Relaxed structures: Zn0.625Cd0.375Se0.875Te0.125/MgSe on InP(001)

Each layer is strained to the substrate's lattice, and an alloy is one quasirandom cell.

Bulk Zn0.625Cd0.375Se0.875Te0.125, strained in its (001) plane (6 Cd, 14 Se, 2 Te and 10 Zn atoms), relaxed in r2SCAN+rVV10:
32
Lattice="8.3226 0 0 0 8.3226 0 0 0 11.7201" pbc="T T T"
Zn 4.2 0.037 0.725
Zn 8.295 0.038 0.715
Zn 4.202 4.116 0.676
Zn 8.292 4.117 0.674
Se 2.071 0.007 1.97
Se 2.073 4.157 1.959
Se 6.266 0.116 2.087
Se 6.261 4.032 2.085
Cd 6.307 6.242 3.546
Cd 1.999 2.078 3.588
Zn 6.283 2.059 3.571
Cd 2.002 6.248 3.569
Se 4.265 2.018 4.927
Se 4.161 6.317 5.043
Se 8.185 2.046 5.162
Se 8.309 6.279 5.282
Cd 4.217 4.132 6.446
Zn 8.276 4.131 6.506
Cd 4.205 0.049 6.686
Zn 8.283 0.035 6.67
Se 1.975 0.111 8.096
Te 2.01 4.063 8.086
Te 6.319 4.17 8.22
Se 6.35 8.322 8.227
Zn 2.055 1.995 9.657
Zn 6.267 1.993 9.662
Cd 2.069 6.328 9.68
Zn 6.272 6.336 9.683
Se 4.163 2.044 10.995
Se 0.001 2.051 11.032
Se 4.285 6.266 11.132
Se 8.211 6.261 11.165

A superlattice of the two layers (9 Cd, 24 Mg, 46 Se, 2 Te and 15 Zn atoms), relaxed in r2SCAN:
96
Lattice="8.3226 0 0 0 8.3226 0 0 0 35.5954" pbc="T T T"
Zn 8.304 0.025 0.586
Zn 8.302 4.138 0.622
Zn 4.186 0.024 0.655
Zn 4.186 4.138 0.679
Se 2.053 0.006 1.909
Se 6.279 0.099 1.994
Se 6.274 4.058 2.047
Se 2.055 4.16 1.96
Zn 6.289 2.052 3.503
Cd 1.993 6.266 3.545
Cd 6.308 6.26 3.521
Cd 1.993 2.062 3.558
Se 4.275 2.01 4.886
Se 4.158 6.321 5.022
Se 8.174 2.04 5.132
Se 8.304 6.284 5.269
Cd 4.217 4.125 6.42
Zn 8.267 4.127 6.491
Zn 8.279 0.037 6.662
Cd 4.205 0.053 6.672
Se 1.971 0.109 8.092
Te 2.005 4.054 8.073
Te 6.315 4.167 8.217
Se 6.349 8.321 8.226
Zn 2.045 1.991 9.662
Zn 6.273 1.99 9.67
Cd 2.053 6.32 9.678
Zn 6.275 6.334 9.69
Se 4.16 2.034 10.992
Se 8.321 2.04 11.066
Se 4.278 6.27 11.126
Se 8.206 6.265 11.199
Zn 4.2 4.112 12.379
Zn 8.286 4.113 12.434
Zn 4.198 0.035 12.455
Zn 8.288 0.035 12.502
Se 2.094 0.004 13.744
Se 2.095 4.149 13.686
Se 6.228 4.026 13.822
Se 6.23 0.12 13.874
Cd 2.084 6.22 15.322
Cd 6.234 6.218 15.309
Cd 2.078 2.095 15.351
Zn 6.22 2.085 15.358
Se 8.208 2.089 16.836
Se 4.263 2.09 16.853
Se 4.162 6.234 16.945
Se 8.321 6.234 16.933
Mg 4.181 0.021 18.377
Mg 8.304 0.024 18.366
Mg 4.181 4.142 18.392
Mg 8.303 4.138 18.381
Se 2.079 0.021 19.853
Se 6.244 0.007 19.895
Se 2.079 4.141 19.862
Se 6.244 4.156 19.905
Mg 2.081 6.245 21.348
Mg 2.082 2.079 21.385
Mg 6.243 2.079 21.4
Mg 6.243 6.246 21.387
Se 0.006 2.081 22.888
Se 4.158 2.081 22.89
Se 0.012 6.244 22.871
Se 4.152 6.244 22.872
Mg 0.005 4.167 24.38
Mg 4.161 4.167 24.382
Mg 0.005 8.32 24.381
Mg 4.161 8.319 24.383
Se 2.082 0.001 25.883
Se 6.245 0.001 25.879
Se 2.082 4.163 25.883
Se 6.245 4.164 25.879
Mg 2.081 2.082 27.383
Mg 6.246 2.082 27.383
Mg 2.081 6.244 27.381
Mg 6.247 6.244 27.381
Se 0.004 2.081 28.889
Se 4.162 2.081 28.881
Se 0.003 6.245 28.883
Se 4.163 6.246 28.874
Mg 0.007 4.167 30.386
Mg 4.159 4.167 30.373
Mg 0.007 8.321 30.392
Mg 4.159 8.32 30.38
Se 2.09 4.177 31.887
Se 6.238 4.17 31.867
Se 2.089 8.31 31.897
Se 6.238 8.318 31.877
Mg 2.095 2.087 33.367
Mg 6.232 2.087 33.354
Mg 2.094 6.238 33.422
Mg 6.232 6.239 33.38
Se 8.319 2.093 34.824
Se 4.169 2.09 34.875
Se 4.187 6.235 34.926
Se 8.301 6.232 34.878
